Relaxed structures: Fddd TiSi2(111) on P63/mmc Mg(10-11)

4 cells of TiSi2(111) on 5 of Mg(10-11), with [1-21] along [4-51-3]; the film is strained by +2.8% and +0.2% in the plane and −0.5% along its normal. The learned potential PET-MAD placed the film on the substrate, for up to three pairs of terminations. DFT then relaxed up to 6 Å on each side of the interface, with the rest of the substrate held and the rest of the film rigid, and the same atoms of each slab alone.

The interface (50 Mg, 64 Si and 32 Ti atoms), relaxed in r2SCAN+rVV10:
146
Lattice="-7.8544 -5.9012 0 7.8544 -5.9012 0 0 0 38.4" pbc="T T F"
Mg 0.004 -10.304 6.549
Mg -4.709 -4.403 6.549
Mg -1.567 -4.403 6.549
Mg 1.575 -4.403 6.549
Mg 4.717 -4.403 6.549
Mg -3.138 -7.115 6.895
Mg 0.004 -7.115 6.895
Mg 3.145 -7.115 6.895
Mg -1.567 -1.214 6.895
Mg 1.575 -1.214 6.895
Mg -1.567 -8.97 8.932
Mg 1.575 -8.971 8.932
Mg -3.138 -3.069 8.932
Mg 0.004 -3.069 8.932
Mg 3.145 -3.069 8.932
Mg 0.001 -11.716 9.353
Mg -4.712 -5.815 9.353
Mg -1.57 -5.814 9.353
Mg 1.572 -5.815 9.353
Mg 4.714 -5.815 9.353
Mg -3.142 -7.667 11.36
Mg 0 -7.667 11.36
Mg 3.142 -7.667 11.36
Mg -1.571 -1.766 11.36
Mg 1.571 -1.766 11.36
Mg -1.571 -10.408 11.762
Mg 1.571 -10.408 11.762
Mg -3.142 -4.507 11.762
Mg 0 -4.507 11.762
Mg 3.142 -4.507 11.762
Mg -4.685 -6.345 13.748
Mg 4.655 -6.29 13.691
Mg -0.055 -0.486 13.8
Mg 1.584 -6.315 13.867
Mg -1.606 -6.341 13.973
Mg -3.176 -9.076 14.129
Mg 3.104 -9.122 14.09
Mg -1.565 -3.213 14.13
Mg -0.014 -9.028 14.323
Mg 1.573 -3.141 14.261
Mg -6.268 -5.258 16.023
Mg 6.121 -4.969 16.044
Mg 4.622 -7.789 16.185
Mg -0.02 -4.856 16.22
Mg -4.546 -7.745 16.469
Mg 3.127 -4.97 16.499
Mg -3.065 -4.809 16.485
Mg 1.663 -7.617 16.705
Mg -0.263 -1.687 16.869
Mg -1.506 -7.384 17.158
Si 0.023 -9.456 17.361
Si 1.436 -3.377 17.997
Si 5.141 -6.248 18.181
Si -5.027 -4.562 18.283
Si -1.285 -3.745 18.824
Si 0.459 -11.18 18.891
Si -3.395 -8.098 18.912
Si 2.679 -6.637 18.999
Ti -1.783 -10.026 19.11
Ti -5.694 -7.081 19.123
Ti 0.396 -5.609 19.074
Ti -3.553 -2.678 19.078
Ti 1.098 -8.624 19.825
Ti -2.915 -5.613 19.931
Ti 3.002 -4.176 19.974
Ti -0.964 -1.25 20.011
Si -1.25 -7.577 20.191
Si 0.659 -3.189 20.364
Si 4.607 -6.107 20.505
Si -5.281 -4.749 20.561
Si -0.542 -10.571 21.278
Si -4.457 -7.619 21.288
Si 1.447 -6.147 21.287
Si -2.485 -3.225 21.283
Si -2.817 -9.485 21.512
Si 3.062 -8.069 21.51
Si -6.794 -6.594 21.53
Si -0.867 -5.128 21.489
Si -0.035 -8.054 22.407
Si 5.859 -6.593 22.527
Si -3.93 -5.1 22.517
Si 1.925 -3.628 22.466
Ti -2.397 -7.121 22.739
Ti 1.49 -10.079 22.778
Ti 3.46 -5.648 22.785
Ti -0.461 -2.702 22.769
Ti -1.6 -10.054 23.707
Ti -5.528 -7.104 23.707
Ti 0.363 -5.628 23.707
Ti -3.564 -2.678 23.707
Si 1.923 -7.636 24.012
Si -2.004 -4.685 24.012
Si 3.887 -3.21 24.012
Si -0.04 -0.259 24.012
Si -1.201 -7.631 24.95
Si 4.69 -6.155 24.95
Si -5.128 -4.68 24.95
Si 0.762 -3.205 24.95
Si 0.414 -9.541 25.216
Si -3.513 -6.59 25.216
Si 2.378 -5.115 25.216
Si -1.549 -2.164 25.216
Si -2.71 -9.537 26.149
Si 3.181 -8.061 26.149
Si -6.637 -6.586 26.149
Si -0.747 -5.111 26.149
Ti 0.813 -7.122 26.459
Ti 6.704 -5.646 26.459
Ti -3.114 -4.171 26.459
Ti 2.776 -2.696 26.459
Ti 1.646 -10.06 27.378
Ti -2.281 -7.109 27.378
Ti 3.61 -5.634 27.378
Ti -0.318 -2.683 27.378
Si -0.783 -9.135 27.672
Si 5.107 -7.659 27.672
Si -4.71 -6.184 27.672
Si 1.18 -4.709 27.672
Si 2.056 -7.661 28.662
Si -1.872 -4.71 28.662
Si 4.019 -3.235 28.662
Si 0.092 -0.284 28.662
Si -0.245 -6.618 28.914
Si 5.646 -5.143 28.914
Si -4.172 -3.667 28.914
Si 1.718 -2.192 28.914
Si 0.57 -9.542 29.634
Si -3.357 -6.591 29.634
Si 2.534 -5.116 29.634
Si -1.393 -2.165 29.634
Ti -1.809 -8.637 30.256
Ti 4.082 -7.162 30.256
Ti -5.736 -5.687 30.256
Ti 0.154 -4.212 30.256
Ti 1.011 -7.154 31.07
Ti 6.902 -5.679 31.07
Ti -2.916 -4.204 31.07
Ti 2.975 -2.728 31.07
Si 2.667 -9.108 31.381
Si -1.26 -6.158 31.381
Si 4.631 -4.682 31.381
Si 0.703 -1.732 31.381
Si 0.357 -9.555 31.958
Si -3.57 -6.605 31.958
Si 2.321 -5.13 31.958
Si -1.607 -2.179 31.958

The strained slab of Fddd TiSi2(111) alone (64 Si and 32 Ti atoms), relaxed in r2SCAN+rVV10:
96
Lattice="-7.8544 -5.9012 0 7.8544 -5.9012 0 0 0 26.88" pbc="T T F"
Si -1.212 -7.618 6.523
Si 4.679 -6.142 6.523
Si -5.139 -4.667 6.523
Si 0.752 -3.192 6.523
Si 0.437 -11.039 7.152
Si -3.49 -8.088 7.152
Si 2.4 -6.613 7.152
Si -1.527 -3.663 7.152
Ti -1.839 -10.057 7.452
Ti 4.052 -8.581 7.452
Ti -5.766 -7.106 7.452
Ti 0.125 -5.631 7.452
Ti 0.999 -8.587 8.251
Ti -2.928 -5.636 8.251
Ti 2.963 -4.161 8.251
Ti -0.964 -1.21 8.251
Si -1.36 -7.65 8.857
Si 4.531 -6.175 8.857
Si -5.287 -4.699 8.857
Si 0.604 -3.224 8.857
Si -0.564 -10.593 9.601
Si -4.491 -7.643 9.601
Si 1.4 -6.167 9.602
Si -2.527 -3.217 9.601
Si -2.885 -9.541 9.86
Si 3.006 -8.066 9.86
Si -6.812 -6.591 9.86
Si -0.921 -5.116 9.86
Si -0.054 -8.079 10.849
Si 5.836 -6.604 10.849
Si -3.982 -5.129 10.849
Si 1.909 -3.654 10.849
Ti 1.457 -10.108 11.124
Ti -2.47 -7.158 11.124
Ti 3.421 -5.682 11.124
Ti -0.506 -2.732 11.124
Ti -1.639 -10.071 12.065
Ti 4.252 -8.596 12.065
Ti -5.566 -7.12 12.065
Ti 0.325 -5.645 12.065
Si 1.884 -7.653 12.37
Si -2.043 -4.702 12.37
Si 3.848 -3.227 12.37
Si -0.079 -0.276 12.37
Si -1.24 -7.647 13.309
Si 4.651 -6.172 13.309
Si -5.167 -4.697 13.309
Si 0.724 -3.222 13.309
Si 0.375 -9.558 13.574
Si -3.552 -6.607 13.574
Si 2.339 -5.132 13.574
Si -1.588 -2.181 13.574
Si -2.749 -9.553 14.508
Si 3.142 -8.078 14.508
Si -6.676 -6.603 14.508
Si -0.785 -5.128 14.508
Ti 0.774 -7.138 14.818
Ti 6.665 -5.663 14.818
Ti -3.153 -4.188 14.818
Ti 2.738 -2.713 14.818
Ti 1.607 -10.077 15.736
Ti -2.32 -7.126 15.736
Ti 3.571 -5.651 15.736
Ti -0.356 -2.7 15.736
Si -0.822 -9.151 16.03
Si 5.069 -7.676 16.03
Si -4.749 -6.201 16.03
Si 1.142 -4.725 16.03
Si 2.017 -7.677 17.02
Si -1.91 -4.727 17.02
Si 3.98 -3.252 17.02
Si 0.053 -0.301 17.02
Si -0.284 -6.635 17.272
Si 5.607 -5.159 17.272
Si -4.211 -3.684 17.272
Si 1.68 -2.209 17.272
Si 0.531 -9.558 17.992
Si -3.396 -6.608 17.992
Si 2.495 -5.133 17.992
Si -1.432 -2.182 17.992
Ti -1.848 -8.654 18.614
Ti 4.043 -7.179 18.614
Ti -5.775 -5.704 18.614
Ti 0.116 -4.228 18.614
Ti 0.973 -7.171 19.428
Ti 6.863 -5.696 19.428
Ti -2.954 -4.22 19.428
Ti 2.936 -2.745 19.428
Si 2.628 -9.125 19.739
Si -1.299 -6.174 19.739
Si 4.592 -4.699 19.739
Si 0.665 -1.748 19.739
Si 0.318 -9.572 20.317
Si -3.609 -6.622 20.317
Si 2.282 -5.146 20.317
Si -1.645 -2.196 20.317
